Relaxed surfaces of K3MoO5 (P4/nmm)

Miller indices refer to the conventional cell with roughly a = 8.1 Å, c = 5.6 Å. A slab's termination, or an adsorbate's site, needn't be the most stable one. Unless it was free, the lattice is the bulk crystal's, which may come from another functional.

A (101) slab with CH3 added as an adsorbate (CH3K24Mo8O40, net moment 1 μB), relaxed in r2SCAN+U with the first 20 atoms held:
76
Lattice="8.067 0 0 0 19.6544 0 0 0 24.774" pbc="T T F"
O 0.772 2.803 6.735
O 0.768 12.632 6.737
K 3.694 0.211 6.918
K 3.693 10.037 6.919
O 3.67 2.817 6.956
O 3.666 12.644 6.953
K 6.324 2.974 7.432
K 6.319 12.803 7.432
Mo 2.137 3.37 7.679
Mo 2.135 13.198 7.679
O 2.093 5.134 7.801
O 2.092 14.961 7.8
O 5.973 0.526 8.317
O 5.973 10.354 8.317
O 2.32 8.356 8.392
O 2.322 18.184 8.391
K 4.106 6.415 8.933
K 0.193 6.635 8.88
K 4.106 16.241 8.932
K 0.193 16.464 8.88
O 2.056 2.683 9.319
O 2.041 12.506 9.321
O 6.192 4.573 9.447
O 6.137 14.38 9.494
O 6.126 7.978 9.936
O 6.104 17.797 9.907
Mo 6.07 9.747 9.969
Mo 6.056 19.569 9.967
K 2.019 0.175 10.326
K 2.027 9.976 10.391
O 7.493 0.554 10.777
O 7.507 10.385 10.789
O 4.627 0.467 10.854
O 4.637 10.288 10.859
K 0.127 3.22 11.129
K 4.159 3.183 11.105
K 0.043 13.068 11.126
K 4.056 12.979 11.157
O 0.621 5.966 11.431
O 0.514 15.823 11.422
O 3.482 5.816 11.593
O 3.355 15.541 11.638
K 5.957 16.031 11.934
K 6.08 6.215 12.077
Mo 2.026 6.39 12.416
Mo 1.927 16.27 12.39
O 2.109 18.03 12.443
O 2.207 1.796 12.566
O 2.083 8.154 12.623
O 1.999 11.618 12.814
O 6.18 3.661 12.898
O 6.089 13.561 12.945
K 0.19 0.055 13.283
K 8.017 9.71 13.362
K 4.126 9.798 13.412
K 4.181 19.548 13.416
O 6.347 17.889 13.805
O 1.851 5.609 13.999
O 1.672 15.672 14.036
O 6.325 7.849 14.163
O 6.191 11.148 14.494
Mo 6.341 3.073 14.571
Mo 6.003 12.9 14.598
O 7.898 2.223 14.711
K 2.446 3.117 14.762
H 4.36 7.443 14.769
O 4.962 2.005 14.901
K 1.866 13.204 14.917
C 5.354 7.78 15.142
O 4.428 13.264 15.285
K 7.538 16.187 15.385
K 7.94 6.397 15.545
O 7.319 13.622 15.557
O 6.333 4.442 15.67
H 5.186 8.748 15.663
H 5.558 7.05 15.955

A (101) slab with CH3 added as an adsorbate (CH3K24Mo8O40, net moment 1 μB), relaxed in r2SCAN+U with the first 20 atoms held:
76
Lattice="8.067 0 0 0 19.6544 0 0 0 24.774" pbc="T T F"
O 0.772 2.803 6.735
O 0.768 12.632 6.737
K 3.694 0.211 6.918
K 3.693 10.037 6.919
O 3.67 2.817 6.956
O 3.666 12.644 6.953
K 6.324 2.974 7.432
K 6.319 12.803 7.432
Mo 2.137 3.37 7.679
Mo 2.135 13.198 7.679
O 2.093 5.134 7.801
O 2.092 14.961 7.8
O 5.973 0.526 8.317
O 5.973 10.354 8.317
O 2.32 8.356 8.392
O 2.322 18.184 8.391
K 4.106 6.415 8.933
K 0.193 6.635 8.88
K 4.106 16.241 8.932
K 0.193 16.464 8.88
O 2.039 2.684 9.329
O 2.05 12.509 9.319
O 6.209 4.708 9.382
O 6.178 14.415 9.445
O 6.078 7.958 9.904
O 6.151 17.792 9.903
Mo 6.037 9.731 9.968
Mo 6.08 19.562 9.963
K 1.977 10.02 10.311
K 2.025 0.121 10.358
O 4.633 0.412 10.846
O 7.507 0.578 10.777
O 4.59 10.278 10.826
O 7.464 10.365 10.802
K 8.024 3.316 10.97
K 0.153 13.028 11.125
K 4.103 12.951 11.085
O 0.573 15.763 11.436
K 3.835 2.927 11.477
O 0.45 5.965 11.484
O 3.416 15.543 11.665
K 5.864 6.103 11.928
K 6.033 15.874 11.873
O 3.199 5.49 12.175
O 2.141 8.214 12.229
Mo 1.973 16.276 12.394
O 2.12 18.039 12.383
Mo 1.783 6.508 12.52
O 6.107 3.5 12.76
O 2.218 11.626 12.773
O 6.151 13.286 12.797
K 0.082 0.004 13.351
O 2.474 1.64 13.381
K 4.187 9.6 13.38
K 0.076 9.788 13.375
K 4.432 19.279 13.407
O 6.251 7.891 13.736
O 6.531 17.576 13.764
O 1.772 15.725 14.061
O 1.358 6.324 14.222
Mo 6.321 3.069 14.476
Mo 6.357 12.786 14.493
O 6.133 1.321 14.648
O 6.011 11.06 14.631
C 2.368 1.176 14.676
H 2.263 0.067 14.762
K 2.548 4.003 14.797
K 2.633 13.35 14.767
O 7.93 3.596 14.984
O 8.028 13.136 14.979
H 1.491 1.574 15.23
H 3.253 1.404 15.311
O 5.148 4.007 15.414
K 7.532 15.812 15.407
K 7.121 6.159 15.508
O 5.262 13.764 15.471

A (101) slab with CH3 added as an adsorbate (CH3K24Mo8O40, net moment 1 μB), relaxed in r2SCAN+U with the first 20 atoms held:
76
Lattice="8.067 0 0 0 19.6544 0 0 0 24.774" pbc="T T F"
O 0.772 2.803 6.735
O 0.768 12.632 6.737
K 3.694 0.211 6.918
K 3.693 10.037 6.919
O 3.67 2.817 6.956
O 3.666 12.644 6.953
K 6.324 2.974 7.432
K 6.319 12.803 7.432
Mo 2.137 3.37 7.679
Mo 2.135 13.198 7.679
O 2.093 5.134 7.801
O 2.092 14.961 7.8
O 5.973 0.526 8.317
O 5.973 10.354 8.317
O 2.32 8.356 8.392
O 2.322 18.184 8.391
K 4.106 6.415 8.933
K 0.193 6.635 8.88
K 4.106 16.241 8.932
K 0.193 16.464 8.88
O 2.057 2.683 9.319
O 2.039 12.504 9.32
O 6.194 4.572 9.449
O 6.142 14.381 9.484
O 6.127 7.974 9.928
O 6.105 17.798 9.908
Mo 6.069 9.743 9.968
Mo 6.059 19.57 9.967
K 2.024 0.174 10.328
K 2.026 9.979 10.387
O 7.497 0.554 10.775
O 7.506 10.381 10.786
O 4.631 0.469 10.856
O 4.635 10.281 10.858
K 0.134 3.222 11.138
K 4.16 3.184 11.111
K 0.036 13.064 11.123
K 4.054 12.976 11.15
O 0.633 5.971 11.432
O 0.522 15.819 11.423
O 3.49 5.822 11.595
O 3.365 15.542 11.632
K 5.966 16.023 11.939
K 6.089 6.218 12.065
Mo 2.034 6.398 12.419
Mo 1.937 16.268 12.387
O 2.117 18.029 12.438
O 2.213 1.796 12.567
O 2.094 8.163 12.622
O 2.001 11.621 12.812
O 6.185 3.675 12.904
O 6.076 13.536 12.934
K 0.194 0.047 13.283
K 8.031 9.715 13.362
K 4.127 9.826 13.421
K 4.191 19.546 13.421
O 6.357 17.88 13.813
O 1.861 5.617 14.001
O 1.688 15.672 14.034
O 6.366 7.837 14.145
O 6.216 11.143 14.512
Mo 6.355 3.072 14.571
H 4.381 7.398 14.649
Mo 6.003 12.893 14.595
O 7.913 2.222 14.693
K 2.457 3.119 14.761
O 4.977 2.002 14.898
K 1.859 13.2 14.916
C 5.353 7.734 15.076
O 4.423 13.236 15.279
K 7.566 16.198 15.407
O 7.312 13.642 15.543
K 7.951 6.392 15.558
H 5.151 8.686 15.612
O 6.356 4.429 15.685
H 5.531 6.988 15.879
